Relaxed structures: Al0.1875Ga0.8125N/Al0.5625Ga0.4375N on Al0.1875Ga0.8125N(10−10)

Each layer is strained to the substrate's lattice, and an alloy is one quasirandom cell.

Bulk Al0.5625Ga0.4375N, strained in its (10-10) plane (9 Al, 7 Ga and 16 N atoms), relaxed in r2SCAN+rVV10:
32
Lattice="10.284 0 0 0 6.334 0 0 -3.167 5.3917" pbc="T T T"
N 0.631 1.587 0.942
Al 3.851 1.586 0.904
N 5.756 1.62 0.891
Al 8.993 1.59 0.898
N 0.695 4.749 0.945
Ga 3.854 4.748 0.911
N 5.819 4.716 0.895
Ga 8.996 4.742 0.903
Al 1.287 0.01 1.791
N 3.206 0.039 1.808
Ga 6.418 0.009 1.793
N 8.378 0.036 1.767
N 3.201 3.128 1.811
N 8.319 3.128 1.768
Al 1.289 3.159 1.793
Al 6.411 3.158 1.797
N 0.667 -0.001 3.568
Al 3.862 -0.001 3.591
N 5.77 -0.002 3.637
Ga 8.987 -0.003 3.604
N 0.658 3.17 3.566
Al 3.871 3.169 3.589
N 5.79 3.169 3.599
Ga 8.977 3.167 3.598
N 3.273 1.586 4.444
Ga 1.308 -1.584 4.494
N 3.284 -1.585 4.483
Al 6.393 -1.583 4.495
N 8.312 -1.584 4.527
Ga 1.309 1.587 4.486
Al 6.394 1.583 4.486
N 8.3 1.582 4.487

A superlattice of the two layers (24 Al, 40 Ga and 64 N atoms), relaxed in r2SCAN:
128
Lattice="10.284 0 0 0 6.334 0 0 0 21.7482" pbc="T T T"
Ga 3.845 1.587 0.914
N 5.798 1.581 0.873
Ga 9.007 1.585 0.914
Ga 3.845 4.746 0.921
Ga 9.007 4.748 0.921
N 5.796 4.752 0.877
N 0.693 1.586 0.964
N 0.692 4.747 0.968
Al 1.279 0 1.832
N 3.17 0.001 1.818
Ga 6.427 0 1.807
N 8.375 0.001 1.831
Al 1.29 3.166 1.837
Ga 6.416 3.166 1.813
N 8.365 3.166 1.833
N 3.19 3.166 1.869
N 0.679 0 3.622
Ga 3.848 0 3.644
N 5.795 0 3.639
N 0.672 3.167 3.619
Al 3.844 3.167 3.648
N 5.739 3.167 3.639
Ga 9.009 0 3.658
Ga 9.009 3.167 3.656
N 3.247 1.618 4.546
N 3.247 4.716 4.549
Ga 1.297 1.586 4.568
Ga 6.417 1.589 4.559
N 8.372 1.585 4.572
Ga 1.296 4.748 4.569
Ga 6.417 4.745 4.56
N 8.373 4.749 4.575
N 0.702 1.581 6.433
Ga 3.839 1.583 6.401
N 5.787 1.583 6.394
Ga 9.022 1.582 6.397
N 0.702 4.753 6.437
Ga 3.838 4.752 6.407
N 5.787 4.752 6.397
Ga 9.022 4.753 6.404
Al 1.295 0.002 7.308
Ga 6.419 0.002 7.318
N 8.367 0.004 7.312
Al 1.284 3.166 7.305
N 3.171 3.164 7.315
Ga 6.429 3.166 7.306
N 8.377 3.164 7.308
N 3.192 0.004 7.356
N 0.673 0.004 9.089
Al 3.842 0.008 9.137
N 5.74 0.005 9.144
Ga 9.007 0.008 9.138
N 0.679 3.163 9.093
Ga 3.846 3.159 9.14
N 5.795 3.164 9.134
Ga 9.006 3.16 9.139
Ga 1.294 1.581 10.048
Ga 1.294 4.753 10.032
N 3.246 4.787 10.024
N 8.37 4.753 10.035
N 3.255 1.545 10.078
Ga 6.415 1.582 10.069
N 8.38 1.582 10.089
Ga 6.415 4.754 10.053
N 0.631 1.587 11.898
Al 3.834 1.583 11.878
N 5.735 1.622 11.9
Al 9.001 1.59 11.864
N 0.696 4.749 11.896
N 5.802 4.714 11.9
Ga 9.003 4.744 11.863
Ga 3.84 4.752 11.875
N 8.373 0.037 12.724
N 8.314 3.129 12.724
Al 1.284 0.009 12.75
N 3.198 0.038 12.783
Ga 6.413 0.009 12.775
N 3.193 3.13 12.776
Al 1.286 3.16 12.751
Al 6.407 3.158 12.779
N 0.651 3.169 14.525
N 0.66 6.332 14.528
Al 3.863 3.169 14.553
N 5.784 3.169 14.575
Ga 8.97 3.168 14.558
Al 3.854 6.332 14.561
N 5.764 6.333 14.615
Ga 8.981 6.332 14.565
N 3.265 1.587 15.41
N 8.294 1.583 15.45
N 3.277 4.748 15.447
Ga 1.3 1.586 15.451
Al 6.388 1.584 15.458
Ga 1.3 4.749 15.458
Al 6.387 4.751 15.466
N 8.306 4.75 15.488
N 5.749 4.785 17.249
Al 8.988 4.757 17.249
N 5.813 1.549 17.255
N 0.689 1.581 17.305
Ga 3.846 1.581 17.269
Ga 8.99 1.576 17.26
N 0.624 4.753 17.299
Al 3.843 4.753 17.257
Ga 6.413 3.177 18.15
N 8.373 3.207 18.121
Al 6.403 6.323 18.15
N 8.312 6.292 18.12
Al 1.281 3.178 18.152
N 3.199 3.209 18.161
Al 1.282 6.324 18.154
N 3.193 6.291 18.164
N 0.66 3.168 19.932
Al 3.856 3.172 19.941
N 0.65 6.332 19.93
Al 3.864 6.328 19.939
N 5.783 6.332 19.946
N 5.765 3.168 19.995
Ga 8.984 3.172 19.959
Ga 8.972 6.328 19.95
N 3.267 1.583 20.792
Al 6.389 1.579 20.833
N 8.298 1.583 20.847
N 3.265 4.75 20.805
Al 6.389 4.754 20.84
Ga 1.302 1.582 20.854
N 8.296 4.749 20.861
Ga 1.303 4.752 20.861
